Relaxed structures: P4/mmm BaNb7O9(001) on Pnma IrSi(101)

6 cells of BaNb7O9(001) on 4 of IrSi(101), with [100] along [10-1]; the film is strained by +3.3% and −0.5% in the plane and −0.7% along its normal. The learned potential PET-MAD placed the film on the substrate, for up to three pairs of terminations. DFT then relaxed up to 6 Å on each side of the interface, with the rest of the substrate held and the rest of the film rigid, and the same atoms of each slab alone.

The interface (6 Ba, 48 Ir, 42 Nb, 54 O and 48 Si atoms), relaxed in r2SCAN+rVV10:
198
Lattice="0 8.3399 0 -12.9905 0 0 0 0 38.4" pbc="T T F"
Si -12.187 4.07 7.347
Si -8.939 4.07 7.347
Si -5.692 4.07 7.347
Si -2.444 4.07 7.347
Si -12.184 0.392 7.777
Si -8.936 0.392 7.777
Si -5.689 0.392 7.777
Si -2.441 0.392 7.777
Ir -10.56 2.258 7.943
Ir -7.312 2.258 7.943
Ir -4.065 2.258 7.943
Ir -0.817 2.258 7.943
Ir -12.183 6.362 8.083
Ir -8.935 6.362 8.083
Ir -5.688 6.362 8.083
Ir -2.44 6.362 8.083
Ir -10.559 8.289 9.637
Ir -7.312 8.289 9.637
Ir -4.064 8.289 9.637
Ir -0.816 8.289 9.637
Ir -12.183 4.035 9.717
Ir -8.935 4.035 9.717
Ir -5.687 4.035 9.717
Ir -2.44 4.035 9.717
Si -10.558 5.847 9.781
Si -7.31 5.847 9.781
Si -4.062 5.847 9.781
Si -0.815 5.847 9.781
Si -10.555 2.252 10.364
Si -7.308 2.252 10.364
Si -4.06 2.252 10.364
Si -0.812 2.252 10.364
Si -12.182 0.346 11.359
Si -8.934 0.346 11.359
Si -5.686 0.346 11.359
Si -2.439 0.346 11.359
Si -12.176 5.109 11.881
Si -8.929 5.109 11.881
Si -5.681 5.109 11.881
Si -2.434 5.109 11.881
Ir -12.179 2.663 12.11
Ir -8.931 2.663 12.11
Ir -5.683 2.663 12.11
Ir -2.436 2.663 12.11
Ir -10.555 6.856 12.059
Ir -7.307 6.856 12.059
Ir -4.059 6.856 12.059
Ir -0.812 6.856 12.059
Ir -0.765 4.603 13.745
Ir -12.163 0.403 13.802
Ir -8.924 0.398 13.823
Ir -5.693 0.412 13.816
Ir -2.453 0.403 13.813
Ir -10.509 4.625 13.786
Ir -7.383 4.622 13.781
Ir -4.081 4.612 13.762
Si -10.543 2.175 14.004
Si -7.317 2.179 14.014
Si -4.07 2.166 13.958
Si -0.808 2.152 13.964
Si -10.546 6.934 14.503
Si -7.334 6.93 14.511
Si -4.059 6.925 14.52
Si -0.786 6.913 14.476
Si -12.155 5.011 15.499
Si -5.721 5.011 15.477
Si -2.417 5.007 15.452
Si -8.938 5.01 15.598
Si -2.448 1.425 16.04
Si -12.188 1.426 16.058
Si -8.933 1.418 16.126
Si -5.674 1.425 16.085
Ir -0.799 3.196 16.144
Ir -10.546 3.193 16.189
Ir -7.331 3.2 16.198
Ir -4.08 3.219 16.157
Ir -12.183 7.34 16.242
Ir -5.711 7.325 16.239
Ir -2.365 7.292 16.228
Ir -8.959 7.343 16.303
Ir -10.651 0.926 17.871
Ir -7.21 0.934 17.879
Ir -3.896 0.914 17.921
Ir -0.984 0.933 17.925
Ir -12.065 5.019 17.958
Ir -9.011 4.965 18.042
Ir -5.927 5.029 17.963
Ir -2.242 5.032 17.977
Si -4.051 6.723 17.987
Si -10.571 6.898 18.089
Si -7.329 6.919 18.082
Si -0.758 6.889 18.1
Si -0.706 3.243 18.499
Si -4.069 3.436 18.461
Si -10.604 3.158 18.689
Si -7.261 3.166 18.704
Nb -2.49 0.916 20.2
O -10.839 3.087 20.53
O -6.852 3.092 20.543
Nb -10.952 0.912 20.669
Nb -6.708 0.909 20.667
Nb -2.324 5.145 20.735
Nb -6.59 5.237 20.741
Nb -10.902 5.25 20.68
O -8.818 0.913 20.763
O -4.55 0.962 20.773
O -0.048 0.956 20.805
O -2.354 2.933 20.786
O -4.447 5.177 20.794
O -0.217 5.191 20.799
O -8.786 5.275 20.806
O -6.642 7.249 20.763
O -10.975 7.253 20.759
O -2.361 7.305 20.751
Nb -0.07 0.997 22.731
Nb -10.956 3.069 22.676
Nb -6.667 3.059 22.684
Nb -8.823 0.985 22.753
Nb -4.566 0.998 22.756
Nb -2.31 3.049 22.762
O -8.813 3.076 22.803
O -4.501 3.069 22.807
O -0.131 3.074 22.794
Nb -8.817 5.167 22.777
Nb -4.453 5.158 22.782
Nb -0.194 5.159 22.752
Nb -10.978 7.256 22.802
Nb -6.635 7.269 22.806
Nb -2.312 7.273 22.758
O -0.15 7.252 22.845
O -8.808 7.251 22.884
O -4.479 7.257 22.854
O -10.974 3.082 24.835
O -6.66 3.081 24.84
Nb -2.308 5.161 24.834
Nb -10.995 1.01 24.87
O -8.809 1.006 24.905
Nb -6.625 1.008 24.877
O -4.473 1 24.902
Nb -2.307 0.994 24.863
O -0.154 0.998 24.907
O -2.32 3.079 24.904
Nb -10.971 5.157 24.865
O -8.811 5.158 24.909
Nb -6.654 5.156 24.867
O -4.476 5.159 24.906
O -0.145 5.159 24.903
O -6.651 7.25 24.908
O -10.985 7.251 24.905
O -2.318 7.25 24.898
O -8.806 3.086 26.931
O -4.476 3.086 26.931
O -0.146 3.086 26.931
O -8.806 7.256 26.931
O -4.476 7.256 26.931
O -0.146 7.256 26.931
Nb -8.824 0.999 27.004
Nb -4.494 0.999 27.004
Nb -0.164 0.999 27.004
Nb -10.97 3.076 26.999
Nb -6.64 3.076 26.999
Nb -2.31 3.076 26.999
Nb -8.824 5.169 27.004
Nb -4.494 5.169 27.004
Nb -0.164 5.169 27.004
Nb -10.97 7.246 26.999
Nb -6.64 7.246 26.999
Nb -2.31 7.246 26.999
Nb -10.973 1.002 28.982
Nb -6.642 1.002 28.982
Nb -2.312 1.002 28.982
Nb -10.973 5.172 28.982
Nb -6.642 5.172 28.982
Nb -2.312 5.172 28.982
O -8.809 1 29.098
O -4.479 1 29.098
O -0.149 1 29.098
O -10.979 3.085 29.1
O -6.649 3.085 29.1
O -2.318 3.085 29.1
O -8.809 5.17 29.098
O -4.479 5.17 29.098
O -0.149 5.17 29.098
O -10.979 7.255 29.1
O -6.649 7.255 29.1
O -2.318 7.255 29.1
Ba -8.811 3.086 30.879
Ba -4.481 3.086 30.879
Ba -0.151 3.086 30.879
Ba -8.811 7.256 30.879
Ba -4.481 7.256 30.879
Ba -0.151 7.256 30.879
O -10.969 1.005 31.01
O -6.639 1.005 31.01
O -2.309 1.005 31.01
O -10.969 5.175 31.01
O -6.639 5.175 31.01
O -2.309 5.175 31.01

The strained slab of P4/mmm BaNb7O9(001) alone (6 Ba, 42 Nb and 54 O atoms), relaxed in r2SCAN+rVV10:
102
Lattice="0 8.3399 0 -12.9905 0 0 0 0 24" pbc="T T F"
O -8.865 1.022 6.904
O -4.534 1.022 6.904
O -0.204 1.021 6.904
O -11.028 3.105 6.877
O -6.698 3.106 6.876
O -2.368 3.106 6.877
O -8.865 5.191 6.904
O -4.534 5.191 6.904
O -0.205 5.192 6.904
O -11.028 7.276 6.877
O -6.698 7.276 6.876
O -2.367 7.275 6.877
Nb -11.024 1.022 7.001
Nb -6.694 1.022 7
Nb -2.363 1.022 7
Nb -11.021 5.192 7
Nb -6.691 5.192 6.999
Nb -2.362 5.192 7.001
Nb -8.862 1.022 8.908
Nb -4.535 1.022 8.908
Nb -0.208 1.022 8.909
Nb -11.027 3.107 8.899
Nb -6.696 3.105 8.899
Nb -2.365 3.103 8.899
Nb -8.867 5.192 8.909
Nb -4.539 5.191 8.908
Nb -0.203 5.192 8.908
Nb -11.027 7.273 8.899
Nb -6.696 7.275 8.899
Nb -2.365 7.276 8.899
O -8.862 3.106 9.023
O -4.531 3.107 9.023
O -0.202 3.106 9.024
O -8.862 7.276 9.024
O -4.532 7.276 9.023
O -0.201 7.276 9.023
O -11.031 3.107 11.049
O -6.7 3.107 11.049
O -2.371 3.108 11.049
O -11.03 7.278 11.049
O -6.701 7.277 11.049
O -2.371 7.277 11.049
Nb -11.023 1.022 11.076
O -8.859 1.021 11.061
Nb -6.694 1.022 11.072
O -4.529 1.021 11.062
Nb -2.364 1.022 11.072
O -0.199 1.021 11.062
Nb -11.023 5.192 11.072
O -8.858 5.191 11.061
Nb -6.692 5.192 11.072
O -4.528 5.191 11.061
Nb -2.363 5.192 11.076
O -0.199 5.191 11.062
O -8.855 3.112 13.09
O -4.525 3.112 13.09
O -0.195 3.112 13.09
O -8.855 7.282 13.09
O -4.525 7.282 13.09
O -0.195 7.282 13.09
Nb -8.873 1.025 13.162
Nb -4.543 1.025 13.162
Nb -0.212 1.025 13.162
Nb -11.019 3.102 13.157
Nb -6.689 3.102 13.157
Nb -2.358 3.102 13.157
Nb -8.873 5.195 13.162
Nb -4.543 5.195 13.162
Nb -0.212 5.195 13.162
Nb -11.019 7.272 13.157
Nb -6.689 7.272 13.157
Nb -2.358 7.272 13.157
Nb -11.021 1.028 15.141
Nb -6.691 1.028 15.141
Nb -2.361 1.028 15.141
Nb -11.021 5.198 15.141
Nb -6.691 5.198 15.141
Nb -2.361 5.198 15.141
O -8.858 1.026 15.256
O -4.528 1.026 15.256
O -0.198 1.026 15.256
O -11.028 3.111 15.259
O -6.698 3.111 15.259
O -2.367 3.111 15.259
O -8.858 5.196 15.256
O -4.528 5.196 15.256
O -0.198 5.196 15.256
O -11.028 7.281 15.259
O -6.698 7.281 15.259
O -2.367 7.281 15.259
Ba -8.86 3.112 17.037
Ba -4.53 3.112 17.037
Ba -0.2 3.112 17.037
Ba -8.86 7.282 17.037
Ba -4.53 7.282 17.037
Ba -0.2 7.282 17.037
O -11.018 1.031 17.168
O -6.688 1.031 17.168
O -2.358 1.031 17.168
O -11.018 5.201 17.168
O -6.688 5.201 17.168
O -2.358 5.201 17.168

The interface (6 Ba, 48 Ir, 42 Nb, 54 O and 48 Si atoms), relaxed in r2SCAN+rVV10:
198
Lattice="0 8.3399 0 -12.9905 0 0 0 0 38.4" pbc="T T F"
Si -12.187 4.07 7.119
Si -8.939 4.07 7.119
Si -5.692 4.07 7.119
Si -2.444 4.07 7.119
Si -12.184 0.392 7.55
Si -8.936 0.392 7.55
Si -5.689 0.392 7.55
Si -2.441 0.392 7.55
Ir -10.56 2.258 7.715
Ir -7.312 2.258 7.715
Ir -4.065 2.258 7.715
Ir -0.817 2.258 7.715
Ir -12.183 6.362 7.855
Ir -8.935 6.362 7.855
Ir -5.688 6.362 7.855
Ir -2.44 6.362 7.855
Ir -10.559 8.289 9.409
Ir -7.312 8.289 9.409
Ir -4.064 8.289 9.409
Ir -0.816 8.289 9.409
Ir -12.183 4.035 9.489
Ir -8.935 4.035 9.489
Ir -5.687 4.035 9.489
Ir -2.44 4.035 9.489
Si -10.558 5.847 9.553
Si -7.31 5.847 9.553
Si -4.062 5.847 9.553
Si -0.815 5.847 9.553
Si -10.555 2.252 10.136
Si -7.308 2.252 10.136
Si -4.06 2.252 10.136
Si -0.812 2.252 10.136
Si -12.182 0.346 11.132
Si -8.934 0.346 11.132
Si -5.686 0.346 11.132
Si -2.439 0.346 11.132
Si -12.176 5.109 11.653
Si -8.929 5.109 11.653
Si -5.681 5.109 11.653
Si -2.434 5.109 11.653
Ir -10.555 6.856 11.832
Ir -7.307 6.856 11.832
Ir -4.059 6.856 11.832
Ir -0.812 6.856 11.832
Ir -12.179 2.663 11.883
Ir -8.931 2.663 11.883
Ir -5.683 2.663 11.883
Ir -2.436 2.663 11.883
Ir -10.449 4.608 13.527
Ir -7.322 4.61 13.525
Ir -4.17 4.607 13.524
Ir -0.786 4.631 13.545
Ir -12.13 0.412 13.598
Ir -8.901 0.383 13.593
Ir -5.741 0.383 13.589
Ir -2.458 0.417 13.595
Si -0.803 2.149 13.745
Si -4.09 2.151 13.747
Si -10.524 2.169 13.761
Si -7.315 2.194 13.783
Si -7.319 6.905 14.234
Si -10.477 6.905 14.251
Si -4.139 6.91 14.257
Si -0.796 6.947 14.35
Si -12.111 4.991 15.249
Si -2.484 4.985 15.217
Si -8.878 5.003 15.347
Si -5.747 5.004 15.327
Si -12.112 1.433 15.859
Si -8.868 1.357 15.875
Si -5.758 1.358 15.862
Si -2.486 1.443 15.851
Ir -10.386 3.206 15.942
Ir -4.237 3.198 15.915
Ir -0.792 3.228 15.902
Ir -7.317 3.202 15.99
Ir -11.992 7.302 16.018
Ir -2.584 7.303 15.993
Ir -8.837 7.266 16.077
Ir -5.808 7.269 16.068
Ir -0.8 0.83 17.451
Ir -10.449 0.869 17.596
Ir -4.166 0.859 17.563
Ir -2.598 4.956 17.644
Si -0.806 6.753 17.647
Ir -7.31 0.92 17.684
Ir -12.002 4.961 17.679
Ir -8.849 4.969 17.85
Ir -5.769 4.959 17.82
Si -10.503 6.842 17.947
Si -4.109 6.834 17.887
Si -7.302 6.876 18.069
Si -0.837 3.204 18.209
Si -10.552 3.128 18.333
Si -4.061 3.128 18.275
Si -7.248 3.139 18.781
O -7.219 3.045 20.494
Ba -9.331 0.815 20.795
Ba -4.951 0.79 20.812
Ba -0.59 0.872 20.795
Ba -0.644 5.145 20.92
O -11.366 2.977 20.988
O -2.799 2.991 21.007
Ba -9.345 5.123 21.008
Ba -4.911 5.144 20.985
O -7.075 7.142 21.017
O -2.795 7.149 21.029
O -11.447 7.169 21.027
O -11.471 0.911 22.906
O -7.13 0.916 22.864
O -2.801 0.911 22.907
Nb -11.451 2.984 22.929
O -9.272 2.993 22.88
O -4.98 2.994 22.864
Nb -2.793 2.983 22.921
O -0.621 2.997 22.887
O -11.47 5.079 22.907
O -7.133 5.074 22.88
O -2.798 5.077 22.914
O -9.284 7.178 22.91
O -4.958 7.175 22.917
O -0.627 7.172 22.912
Nb -7.132 2.988 22.954
Nb -11.468 7.177 22.97
Nb -7.124 7.175 22.951
Nb -2.784 7.178 22.969
Nb -11.45 0.92 24.989
O -9.285 0.915 25.02
Nb -7.121 0.934 24.955
O -4.963 0.916 25.018
Nb -2.79 0.919 24.992
O -0.629 0.914 25.025
Nb -9.28 2.996 24.96
Nb -4.993 2.997 24.957
Nb -0.638 2.997 24.985
Nb -11.448 5.075 24.985
O -9.286 5.08 25.011
Nb -7.122 5.062 24.956
O -4.963 5.079 25.01
Nb -2.791 5.075 24.988
O -0.629 5.08 25.02
Nb -9.3 7.169 24.997
Nb -4.971 7.168 24.998
Nb -0.641 7.166 25.001
O -11.469 0.917 27.091
O -7.139 0.917 27.091
O -2.809 0.917 27.091
Nb -11.447 3 27.051
O -9.287 2.996 27.082
Nb -7.117 3 27.051
O -4.957 2.996 27.082
Nb -2.787 3 27.051
O -0.627 2.996 27.082
O -11.469 5.087 27.091
O -7.139 5.087 27.091
O -2.809 5.087 27.091
Nb -11.447 7.17 27.051
O -9.287 7.166 27.082
Nb -7.117 7.17 27.051
O -4.957 7.166 27.082
Nb -2.787 7.17 27.051
O -0.627 7.166 27.082
O -9.292 0.915 29.121
O -4.961 0.915 29.121
O -0.631 0.915 29.121
O -9.292 5.085 29.121
O -4.961 5.085 29.121
O -0.631 5.085 29.121
Nb -11.452 0.904 29.258
Nb -7.122 0.904 29.258
Nb -2.792 0.904 29.258
Nb -9.317 2.999 29.276
Nb -4.987 2.999 29.276
Nb -0.656 2.999 29.276
Nb -11.452 5.074 29.258
Nb -7.122 5.074 29.258
Nb -2.792 5.074 29.258
Nb -9.317 7.169 29.276
Nb -4.987 7.169 29.276
Nb -0.656 7.169 29.276
Nb -11.445 3.006 31.159
Nb -7.115 3.006 31.159
Nb -2.785 3.006 31.159
Nb -11.445 7.176 31.159
Nb -7.115 7.176 31.159
Nb -2.785 7.176 31.159
O -11.468 0.916 31.296
O -7.138 0.916 31.296
O -2.808 0.916 31.296
O -9.304 2.999 31.277
O -4.974 2.999 31.277
O -0.644 2.999 31.277
O -11.468 5.086 31.296
O -7.138 5.086 31.296
O -2.808 5.086 31.296
O -9.304 7.169 31.277
O -4.974 7.169 31.277
O -0.644 7.169 31.277

The strained slab of P4/mmm BaNb7O9(001) alone (6 Ba, 42 Nb and 54 O atoms), relaxed in r2SCAN+rVV10:
102
Lattice="0 8.3399 0 -12.9905 0 0 0 0 24" pbc="T T F"
O -11.436 3.08 6.815
O -7.088 3.069 6.814
O -2.752 3.081 6.815
O -11.408 7.243 6.814
O -2.775 7.242 6.814
O -7.097 7.255 6.815
Ba -9.296 0.978 6.975
Ba -4.976 0.982 6.974
Ba -0.639 0.991 6.976
Ba -0.639 5.146 6.975
Ba -9.307 5.158 6.975
Ba -4.962 5.154 6.975
O -11.454 0.988 8.758
O -7.123 0.988 8.761
O -2.793 0.988 8.758
Nb -11.448 3.072 8.842
O -9.282 3.072 8.759
Nb -7.117 3.073 8.839
O -4.95 3.072 8.76
Nb -2.786 3.072 8.843
O -0.621 3.071 8.764
O -11.453 5.157 8.76
O -7.123 5.158 8.758
O -2.793 5.157 8.76
Nb -11.447 7.242 8.841
O -9.281 7.241 8.763
Nb -7.118 7.242 8.842
O -4.952 7.241 8.762
Nb -2.789 7.243 8.84
O -0.621 7.242 8.758
Nb -11.445 0.986 10.855
O -9.284 0.987 10.887
Nb -7.116 0.987 10.855
O -4.953 0.988 10.887
Nb -2.785 0.985 10.855
O -0.623 0.987 10.886
Nb -9.292 3.073 10.87
Nb -4.964 3.073 10.87
Nb -0.633 3.072 10.872
Nb -11.445 5.156 10.855
O -9.283 5.157 10.887
Nb -7.116 5.155 10.855
O -4.954 5.157 10.886
Nb -2.785 5.157 10.855
O -0.623 5.157 10.886
Nb -9.295 7.242 10.871
Nb -4.962 7.242 10.871
Nb -0.633 7.243 10.869
Nb -11.441 3.074 12.925
Nb -7.11 3.074 12.925
Nb -2.78 3.074 12.925
Nb -11.441 7.244 12.925
Nb -7.11 7.244 12.925
Nb -2.78 7.244 12.925
O -11.463 0.99 12.964
O -7.133 0.99 12.964
O -2.803 0.99 12.964
O -9.281 3.069 12.956
O -4.95 3.069 12.956
O -0.62 3.069 12.956
O -11.463 5.16 12.964
O -7.133 5.16 12.964
O -2.803 5.16 12.964
O -9.281 7.239 12.956
O -4.95 7.239 12.956
O -0.62 7.239 12.956
O -9.285 0.988 14.995
O -4.955 0.988 14.995
O -0.625 0.988 14.995
O -9.285 5.158 14.995
O -4.955 5.158 14.995
O -0.625 5.158 14.995
Nb -11.446 0.977 15.132
Nb -7.116 0.977 15.132
Nb -2.785 0.977 15.132
Nb -9.31 3.073 15.149
Nb -4.98 3.073 15.149
Nb -0.65 3.073 15.149
Nb -11.446 5.147 15.132
Nb -7.116 5.147 15.132
Nb -2.785 5.147 15.132
Nb -9.31 7.243 15.149
Nb -4.98 7.243 15.149
Nb -0.65 7.243 15.149
Nb -11.439 3.08 17.033
Nb -7.109 3.08 17.033
Nb -2.779 3.08 17.033
Nb -11.439 7.25 17.033
Nb -7.109 7.25 17.033
Nb -2.779 7.25 17.033
O -11.462 0.989 17.17
O -7.132 0.989 17.17
O -2.801 0.989 17.17
O -9.298 3.072 17.151
O -4.968 3.072 17.151
O -0.638 3.072 17.151
O -11.462 5.159 17.17
O -7.132 5.159 17.17
O -2.801 5.159 17.17
O -9.298 7.242 17.151
O -4.968 7.242 17.151
O -0.638 7.242 17.151
